Relaxed surfaces of KTe8Sc20As16 (P-3m1)

Miller indices refer to the conventional cell with roughly a = 7.8 Å, c = 21.6 Å. A slab's termination, or an adsorbate's site, needn't be the most stable one. Unless it was free, the lattice is the bulk crystal's, which may come from another functional.

A (01-11) slab (32 As, 2 K, 40 Sc and 16 Te atoms), relaxed in r2SCAN with the first 49 atoms held:
90
Lattice="7.8061 0 0 -3.903 22.6899 0 0 0 31.1791" pbc="T T F"
As 1.953 8.856 12.171
As 5.853 8.856 12.171
As 0 18.876 12.584
As 3.903 18.87 12.588
Sc 0 10.683 12.781
Sc 3.903 10.686 12.78
Sc -1.956 20.734 13.187
Sc 1.956 20.734 13.187
As -1.951 12.53 13.384
As 1.951 12.53 13.384
Te 0 0.097 13.724
Te 3.903 0.085 13.75
Sc 0 14.366 13.991
Sc 3.903 14.366 13.991
Te 0 5.957 14.233
Te 3.903 5.946 14.259
As -1.951 16.202 14.599
As 1.951 16.202 14.599
Sc 1.956 7.998 14.796
Sc 5.851 7.998 14.796
Sc 0 18.049 15.202
Sc 3.903 18.047 15.203
As 0 9.857 15.399
As 3.903 9.862 15.395
As -1.953 19.876 15.812
As 1.953 19.876 15.812
Sc -1.951 11.69 16.006
Sc 1.951 11.69 16.006
Sc 0 21.728 16.415
Sc 3.903 21.739 16.407
As 0 13.537 16.61
As 3.903 13.537 16.611
Te 1.97 1.083 16.946
Te 5.836 1.083 16.946
K 0 4.028 17.218
Sc -1.952 15.373 17.218
Sc 1.952 15.373 17.218
Te 1.97 6.974 17.49
Te 5.836 6.974 17.49
As 0 17.209 17.825
As 3.903 17.209 17.826
Sc 0 9.007 18.029
Sc 3.903 9.018 18.021
Sc -1.952 19.056 18.43
Sc 1.952 19.056 18.43
As 1.95 10.87 18.625
As 5.856 10.87 18.625
As 0 20.884 19.041
As 3.903 20.89 19.037
Te 3.903 5.094 6.569
Te 0 5.005 6.675
Sc 1.942 6.456 8.153
Sc 5.864 6.456 8.153
As 0 8.214 8.898
As 3.903 8.205 8.911
K 3.903 2.752 9.084
Sc 1.952 9.854 9.71
Sc 5.854 9.854 9.71
As 0 11.705 10.151
As 3.903 11.705 10.15
Te 1.93 5.066 10.651
Te 5.876 5.066 10.651
Sc -1.951 13.423 10.903
Sc 1.951 13.423 10.903
As 0 15.286 11.331
As 3.903 15.286 11.331
Sc 0 7.017 11.487
Sc 3.903 6.999 11.5
Sc -1.951 17.028 12.105
Sc 1.951 17.028 12.105
Sc 0 12.711 19.107
Sc 3.903 12.711 19.107
Sc 1.956 0.055 19.715
Sc 5.85 0.055 19.715
As -1.952 14.458 19.877
As 1.952 14.458 19.877
Sc 0 16.315 20.307
Sc 3.903 16.315 20.307
Te 0 2.034 20.565
Te 3.903 2.018 20.579
As -1.952 18.038 21.059
As 1.952 18.038 21.059
Sc 0 19.883 21.5
Sc 3.903 19.886 21.496
As -1.953 21.533 22.291
As 1.953 21.533 22.291
Sc 0 0.603 23.032
Sc 3.903 0.595 23.04
Te 1.947 1.836 24.697
Te 5.859 1.836 24.697

A (11-21) slab (48 As, 3 K, 60 Sc and 24 Te atoms), relaxed in r2SCAN with the first 57 atoms held:
135
Lattice="13.5205 0 0 6.7603 22.0083 0 0 0 28.057" pbc="T T F"
Sc 4.508 13.071 11.715
Sc 11.267 13.068 11.714
Sc 1.129 3.402 11.951
Sc 7.889 3.401 11.959
As 6.76 14.615 11.993
As 13.519 14.609 11.992
As 3.379 4.977 12.237
As 10.139 4.977 12.241
Sc 9.018 16.184 12.276
Sc 15.774 16.172 12.273
Sc 5.634 6.515 12.515
Sc 12.394 6.515 12.517
Te 18.006 17.937 12.591
Te 11.267 17.955 12.595
As 7.887 8.073 12.797
As 14.647 8.073 12.797
Sc 3.38 9.62 13.076
Sc 10.14 9.62 13.076
K 6.76 20.624 13.076
As 5.634 11.166 13.354
As 12.394 11.166 13.355
Te 2.275 1.303 13.56
Te 9.014 1.285 13.557
Sc 7.886 12.725 13.634
Sc 14.647 12.725 13.636
Sc 4.507 3.068 13.878
Sc 11.262 3.055 13.876
As 10.141 14.263 13.911
As 16.902 14.262 13.914
As 6.762 4.631 14.16
As 13.521 4.625 14.158
Sc 5.631 15.837 14.2
Sc 12.392 15.839 14.192
Sc 2.252 6.169 14.437
Sc 9.014 6.172 14.437
Te 7.898 17.587 14.53
Te 14.658 17.594 14.494
As 4.507 7.727 14.717
As 11.268 7.727 14.718
Sc 6.76 9.274 14.996
Sc 13.521 9.274 14.996
As 9.014 10.821 15.275
As 15.773 10.82 15.275
Te 5.623 0.96 15.462
Te 12.383 0.953 15.499
Sc 4.507 12.376 15.555
Sc 11.268 12.379 15.556
Sc 1.129 2.709 15.8
Sc 7.889 2.71 15.792
As 6.758 13.917 15.833
As 13.521 13.923 15.834
As 3.379 4.284 16.082
As 10.139 4.285 16.079
Sc 9.014 15.48 16.115
Sc 15.779 15.492 16.117
Sc 5.634 5.823 16.358
Sc 12.394 5.823 16.356
Te 5.365 4.812 7.18
Te 12.185 4.771 7.167
As 9.681 6.894 8.073
As 2.911 6.997 8.056
Sc 8.013 4.755 8.185
Sc 14.813 4.792 8.17
Te 13.857 16.194 8.49
As 8.006 8.729 8.735
Sc 5.632 7.228 8.834
Sc 12.379 7.21 8.816
As 14.722 8.767 8.783
Te 2.27 2.455 9.248
Te 9.033 2.432 9.26
As 12.288 12.032 9.303
As 10.528 13.914 9.259
As 5.676 11.808 9.439
Te 8.332 16.467 9.428
Sc 3.464 10.261 9.464
Sc 10.147 10.346 9.45
Sc 14.585 13.75 9.805
Sc 7.843 13.392 9.926
Sc 4.572 3.921 10.004
Sc 11.34 3.903 10.002
As 16.933 15.023 10.104
Sc 11.871 16.091 10.282
As 6.83 5.43 10.424
As 13.585 5.437 10.41
Sc 5.54 16.351 10.51
Sc 9.036 6.985 10.748
Sc 2.269 6.979 10.753
As 4.568 8.441 10.947
As 11.333 8.499 10.895
Sc 6.774 10.005 11.161
Sc 13.555 10.036 11.151
As 15.745 11.594 11.346
Te 5.604 1.771 11.43
Te 12.372 1.752 11.453
As 8.99 11.516 11.471
K 13.494 20.72 12.687
As 7.909 7.381 16.598
Te 11.264 17.148 16.62
Te 18.042 17.13 16.619
As 14.676 7.302 16.726
Sc 3.349 8.859 16.921
Sc 10.125 8.891 16.907
As 12.332 10.454 17.127
As 5.566 10.398 17.18
K 13.678 19.59 17.237
Sc 7.86 11.91 17.323
Sc 14.629 11.914 17.318
Sc 11.357 2.537 17.56
As 10.074 13.463 17.647
As 16.826 13.462 17.662
Sc 5.042 2.831 17.797
As 13.483 3.872 17.973
Sc 12.312 14.987 18.044
Sc 9.051 5.512 18.144
Sc 5.558 14.987 18.069
Sc 2.305 5.142 18.269
Te 8.547 2.412 18.641
As 11.216 7.09 18.633
Sc 6.754 8.545 18.622
Sc 13.433 8.629 18.607
As 6.367 5.011 18.826
As 4.608 6.875 18.774
Te 7.867 16.457 18.814
Te 14.617 16.483 18.832
Sc 11.276 11.672 19.238
As 15.694 10.126 19.292
As 8.892 10.177 19.341
Sc 4.512 11.686 19.259
Te 3.085 2.74 19.62
Sc 8.893 14.14 19.885
Sc 15.599 14.117 19.891
As 13.998 11.908 20.016
As 7.213 12.014 19.997
Te 4.683 14.123 20.915
Te 11.55 14.105 20.878
